Relaxed surfaces of TlIn7P8S32 (P-4)

Miller indices refer to the conventional cell with roughly a = 7.8 Å, c = 18.2 Å. A slab's termination, or an adsorbate's site, needn't be the most stable one. Unless it was free, the lattice is the bulk crystal's, which may come from another functional.

A (110) slab (14 In, 16 P, 64 S and 2 Tl atoms), relaxed in r2SCAN+rVV10 with the first 32 atoms held:
96
Lattice="11.0574 0 0 0 18.1721 0 0 0 25.4433" pbc="T T F"
Tl 0 0 11.332
In 5.529 0 11.332
P 2.779 2.292 11.325
P 8.279 2.292 11.338
In 0 9.086 11.332
In 5.529 9.086 11.332
P 2.764 11.352 11.331
P 8.293 11.352 11.333
S 1.417 3.359 12.401
S 6.925 3.381 12.402
S 1.409 12.429 12.405
S 6.939 12.43 12.406
S 3.84 1.2 12.68
S 9.331 1.227 12.715
S 4.455 5.742 12.742
S 9.985 5.743 12.741
S 3.839 10.276 12.687
S 9.365 10.273 12.687
S 4.458 14.791 12.729
S 9.988 14.813 12.749
S 1.355 7.899 13.024
S 6.883 7.896 13.022
S 6.877 16.972 13.021
S 1.383 16.945 13.059
In 2.764 4.551 14.096
In 8.293 4.556 14.096
P 0.001 6.82 14.096
P 5.527 6.82 14.097
In 2.764 13.617 14.096
In 8.293 13.621 14.096
P 0.006 15.88 14.111
P 5.522 15.88 14.082
S 4.589 5.717 7.138
S 10.113 5.71 7.141
S 10.118 14.745 7.118
S 4.566 14.789 7.139
S 1.477 8.008 7.309
S 7.008 8.019 7.303
S 1.466 17.075 7.305
S 6.995 17.079 7.313
P 0.243 6.944 8.315
P 5.774 6.954 8.309
P 0.228 15.999 8.294
P 5.761 16.011 8.317
In 3.24 5.37 9.137
In 8.765 5.357 9.138
In 3.222 14.431 9.139
In 8.757 14.416 9.117
S 9.75 16.954 9.425
S 4.263 7.919 9.477
S 9.791 7.91 9.483
S 4.26 16.979 9.492
S 1.763 1.224 9.919
S 1.001 5.744 9.881
S 6.53 5.761 9.882
S 0.983 14.82 9.879
S 6.52 14.798 9.871
S 7.25 1.181 9.966
S 1.722 10.256 9.959
S 7.25 10.258 9.96
S 9.692 3.336 10.274
S 4.188 3.359 10.276
S 4.166 12.411 10.267
S 9.699 12.412 10.276
S 9.647 7.885 15.147
S 4.102 16.898 15.138
S 4.123 7.876 15.161
S 9.674 16.969 15.163
S 1.826 1.191 15.515
S 7.319 1.262 15.533
S 1.039 5.73 15.465
S 6.577 5.728 15.472
S 7.294 10.284 15.55
S 1.039 14.775 15.483
S 6.576 14.798 15.461
S 1.767 10.286 15.551
S 9.591 3.351 15.911
S 4.035 12.447 15.948
S 9.562 12.445 15.946
S 4.033 3.463 15.963
In 10.649 0.811 16.284
In 5.058 9.893 16.295
In 10.586 9.891 16.291
Tl 5.211 0.575 16.553
P 2.548 2.449 17.041
P 8.103 2.416 17.124
P 2.525 11.484 17.119
P 8.053 11.483 17.116
S 1.256 3.415 18.094
S 6.889 3.49 18.142
S 6.821 12.55 18.122
S 1.293 12.552 18.125
S 9.275 1.153 18.275
S 3.658 1.261 18.346
S 9.24 10.249 18.291
S 3.711 10.25 18.293

A (102) slab (14 In, 16 P, 64 S and 2 Tl atoms), relaxed in r2SCAN+rVV10 with the first 32 atoms held:
96
Lattice="7.8188 0 0 0 23.9741 0 0 0 26.1864" pbc="T T F"
P 5.865 2.229 11.026
In 3.909 5.221 11.021
P 5.849 8.216 11.012
In 3.909 11.224 11.029
In 3.909 17.224 11.035
P 5.863 20.218 11.034
In 3.909 23.211 11.029
P 5.858 14.227 11.054
S 5.666 1.927 13.031
S 5.62 7.903 13.008
S 5.664 19.917 13.038
S 0.246 4.981 13.134
S 0.243 11.039 13.127
S 5.654 13.937 13.06
S 0.238 16.983 13.142
S 0.238 22.966 13.133
S 2.153 1.617 13.391
S 3.679 4.7 13.428
S 2.199 7.585 13.377
S 3.669 10.733 13.44
S 2.165 13.637 13.41
S 3.672 16.722 13.443
S 2.155 19.607 13.399
S 3.672 22.709 13.438
In 0 2.675 13.987
P 1.969 5.659 13.984
Tl 0 8.674 13.993
P 1.96 11.696 13.995
In 0 14.677 14.001
P 1.955 17.67 13.996
In 0 20.661 13.993
P 1.954 23.654 13.989
S 3.662 4.138 7.084
S 3.722 10.106 7.063
S 0.253 10.383 7.114
S 3.672 22.126 7.097
S 0.213 4.434 7.157
S 3.663 16.092 7.177
S 0.222 16.522 7.18
S 0.223 22.396 7.167
S 2.337 1.078 7.348
S 2.334 7.07 7.341
S 2.396 12.998 7.283
S 2.343 19.047 7.358
P 2.148 11.018 7.721
P 2.111 5.07 7.76
P 2.114 23.051 7.766
P 2.133 17.057 7.862
Tl 0.55 14.337 8.367
In 0.73 2.476 8.558
In 0.73 8.453 8.574
In 0.757 20.453 8.589
S 1.803 10.648 9.826
S 1.782 4.67 9.862
S 1.771 16.707 9.925
S 1.785 22.656 9.871
S 4.161 1.554 10.133
S 4.156 7.533 10.104
S 4.167 19.541 10.14
S 4.151 13.548 10.159
S 7.553 1.222 10.41
S 6.093 4.177 10.445
S 7.544 7.205 10.416
S 6.091 10.166 10.448
S 7.555 19.207 10.433
S 7.545 13.208 10.469
S 6.092 16.168 10.465
S 6.094 22.168 10.458
S 4.161 2.412 15.59
S 4.179 8.42 15.603
S 4.165 14.41 15.607
S 4.163 20.413 15.608
S 1.83 5.362 16.033
S 1.829 11.364 16.04
S 1.827 17.355 16.045
S 1.824 23.342 16.038
S 7.47 2.022 16.394
S 7.474 14.015 16.407
S 7.472 20.022 16.406
S 7.449 8.004 16.483
In 4.033 0.26 16.831
In 4.04 6.247 16.819
In 4.035 12.256 16.847
In 4.039 18.244 16.825
P 5.633 2.818 16.936
S 6.048 4.821 17.035
P 5.614 8.805 16.996
P 5.64 14.813 16.954
P 5.632 20.8 16.963
S 6.045 16.815 17.069
S 6.027 22.803 17.124
S 6.011 10.806 17.173
S 5.024 1.882 18.648
S 4.969 7.834 18.679
S 5.029 13.87 18.663
S 5.027 19.832 18.66

A (102) slab (14 In, 16 P, 64 S and 2 Tl atoms), relaxed in r2SCAN+rVV10 with the first 32 atoms held:
96
Lattice="7.8188 0 0 0 23.9741 0 0 0 26.1799" pbc="T T F"
In 0 2.675 11.041
P 1.969 5.659 11.037
Tl 0 8.674 11.046
P 1.96 11.696 11.048
P 1.955 17.67 11.049
In 0 20.661 11.046
P 1.954 23.654 11.042
In 0 14.677 11.054
S 1.762 5.372 13.044
S 1.755 23.35 13.046
S 4.14 2.424 13.127
S 1.758 11.381 13.051
S 1.756 17.364 13.053
S 4.15 8.435 13.165
S 4.147 14.431 13.16
S 4.146 20.418 13.154
S 7.573 2.175 13.449
S 6.057 5.058 13.409
S 6.061 11.06 13.424
S 6.062 17.055 13.413
S 6.064 23.04 13.407
S 7.575 8.17 13.513
S 7.581 14.172 13.462
S 7.58 20.155 13.453
In 3.909 0.121 14.001
P 5.849 3.116 13.992
In 3.909 6.124 14.009
P 5.858 9.127 14.034
In 3.909 12.124 14.015
P 5.863 15.118 14.014
In 3.909 18.111 14.009
P 5.865 21.104 14.006
S 7.561 1.605 7.076
S 7.546 7.598 7.064
S 4.096 7.881 7.145
S 7.559 13.592 7.1
S 7.563 19.591 7.094
S 4.112 1.902 7.174
S 4.114 13.901 7.188
S 4.115 19.888 7.183
S 6.244 4.539 7.356
S 6.232 10.532 7.356
S 6.25 16.533 7.37
S 6.246 22.526 7.367
P 5.995 8.527 7.742
P 6.016 2.539 7.762
P 6.016 14.533 7.784
P 6.016 20.526 7.776
In 4.625 5.929 8.567
In 4.635 11.937 8.578
In 4.641 17.931 8.582
In 4.636 23.922 8.579
S 5.64 8.113 9.831
S 5.699 2.121 9.869
S 5.695 14.124 9.886
S 5.694 20.113 9.881
S 0.264 11.06 10.124
S 0.256 4.992 10.15
S 0.251 16.994 10.157
S 0.247 22.978 10.155
S 3.645 4.636 10.408
S 2.238 7.59 10.442
S 3.643 10.679 10.431
S 3.645 16.667 10.429
S 3.641 22.649 10.423
S 2.181 1.626 10.46
S 2.196 13.649 10.485
S 2.183 19.618 10.471
S 0.247 5.903 15.645
S 0.258 11.884 15.63
S 0.254 17.842 15.608
S 0.279 23.87 15.641
S 5.669 2.771 16.019
S 5.736 8.828 16.084
S 5.735 14.805 16.062
S 5.742 20.794 16.056
S 3.57 5.461 16.401
S 3.565 11.495 16.43
S 3.567 17.452 16.413
S 3.588 23.453 16.426
In 0.154 9.696 16.824
In 0.137 21.676 16.827
Tl 0.131 3.657 16.859
S 2.189 8.303 16.94
In 0.124 15.696 16.859
P 1.731 18.251 16.95
P 1.747 0.24 17.008
P 1.756 6.296 16.966
P 1.719 12.26 16.994
S 2.147 20.254 17.03
S 2.188 2.229 17.208
S 2.107 14.262 17.191
S 1.212 5.443 18.718
S 1.116 11.271 18.679
S 1.122 17.33 18.668
S 1.131 23.229 18.687

A (110) slab (21 In, 24 P, 96 S and 3 Tl atoms), relaxed in r2SCAN+rVV10 with the first 64 atoms held:
144
Lattice="11.0574 0 0 0 18.1721 0 0 0 30.972" pbc="T T F"
S 1.417 3.359 12.401
S 6.925 3.381 12.402
S 1.409 12.429 12.405
S 6.939 12.43 12.406
S 3.84 1.2 12.68
S 9.331 1.227 12.715
S 4.455 5.742 12.742
S 9.985 5.743 12.741
S 3.839 10.276 12.687
S 9.365 10.273 12.687
S 4.458 14.791 12.729
S 9.988 14.813 12.749
S 1.355 7.899 13.024
S 6.883 7.896 13.022
S 6.877 16.972 13.021
S 1.383 16.945 13.059
In 2.764 4.551 14.096
In 8.293 4.556 14.096
P 0.001 6.82 14.096
P 5.527 6.82 14.097
In 2.764 13.617 14.096
In 8.293 13.621 14.096
P 0.006 15.88 14.111
P 5.522 15.88 14.082
S 4.146 16.945 15.134
S 4.174 7.899 15.168
S 9.703 7.896 15.171
S 9.709 16.972 15.172
S 6.598 14.813 15.444
S 1.689 1.2 15.512
S 7.256 1.227 15.478
S 1.074 5.742 15.45
S 6.601 5.743 15.452
S 1.69 10.276 15.506
S 7.221 10.273 15.506
S 1.071 14.791 15.464
S 4.112 3.359 15.792
S 9.661 3.381 15.79
S 4.12 12.429 15.788
S 9.647 12.43 15.787
In 0 0 16.861
Tl 5.529 0 16.861
P 2.75 2.292 16.867
P 8.307 2.292 16.854
In 0 9.086 16.861
In 5.529 9.086 16.861
P 2.765 11.352 16.862
P 8.293 11.352 16.859
S 1.397 3.381 17.931
S 6.946 3.359 17.93
S 1.41 12.43 17.935
S 6.937 12.429 17.933
S 3.802 1.227 18.243
S 9.369 1.2 18.209
S 3.837 10.273 18.216
S 9.367 10.276 18.215
S 4.456 5.743 18.269
S 9.983 5.742 18.271
S 4.46 14.813 18.278
S 9.987 14.791 18.257
S 1.348 16.972 18.549
S 1.355 7.896 18.551
S 6.884 7.899 18.553
S 6.911 16.945 18.587
S 4.584 5.694 7.105
S 10.105 5.684 7.108
S 10.105 14.713 7.071
S 4.557 14.763 7.105
S 1.464 7.99 7.274
S 6.995 8.007 7.266
S 1.451 17.054 7.258
S 6.974 17.067 7.272
P 0.214 15.972 8.242
P 0.231 6.924 8.279
P 5.765 6.939 8.272
P 5.745 15.995 8.277
In 8.752 5.337 9.106
In 3.228 5.36 9.103
In 3.209 14.413 9.106
In 8.737 14.391 9.069
S 4.246 7.907 9.431
S 9.772 7.893 9.437
S 9.729 16.932 9.359
S 4.236 16.964 9.445
S 0.967 14.807 9.838
S 6.508 14.798 9.841
S 1.768 1.239 9.896
S 0.99 5.737 9.854
S 6.522 5.76 9.855
S 1.711 10.265 9.943
S 7.242 10.27 9.942
S 7.238 1.187 9.952
S 9.693 3.34 10.262
S 4.196 3.377 10.27
S 4.167 12.419 10.255
S 9.699 12.423 10.264
P 2.784 2.307 11.307
P 8.278 2.297 11.324
In 11.037 9.049 11.284
In 5.512 9.053 11.284
P 2.763 11.361 11.314
P 8.294 11.363 11.316
In 5.505 18.132 11.283
Tl 11.04 18.133 11.253
P 5.522 6.838 19.642
P 11.054 6.83 19.64
P 0.005 15.87 19.629
In 2.771 4.538 19.663
In 8.306 4.523 19.686
In 2.802 13.566 19.67
In 8.312 13.579 19.675
P 5.534 15.893 19.655
S 4.111 7.904 20.684
S 9.648 7.887 20.698
S 9.64 16.882 20.69
S 4.144 16.982 20.702
S 1.054 5.744 21.019
S 6.569 5.75 21.016
S 1.072 14.788 21.001
S 6.576 14.784 21.027
S 7.369 1.179 21.073
S 1.795 1.255 21.086
S 1.778 10.283 21.108
S 7.31 10.283 21.111
S 4.07 3.341 21.474
S 9.578 3.445 21.537
S 4.06 12.424 21.528
S 9.586 12.434 21.524
In 5.132 0.806 21.84
In 5.077 9.875 21.862
In 10.601 9.876 21.856
Tl 10.748 0.549 22.106
P 8.089 2.428 22.607
P 2.579 2.402 22.681
P 2.54 11.462 22.687
P 8.071 11.468 22.687
S 6.795 3.397 23.652
S 1.368 3.477 23.7
S 1.311 12.534 23.692
S 6.841 12.537 23.693
S 3.751 1.136 23.829
S 9.199 1.237 23.908
S 3.72 10.219 23.858
S 9.254 10.227 23.856
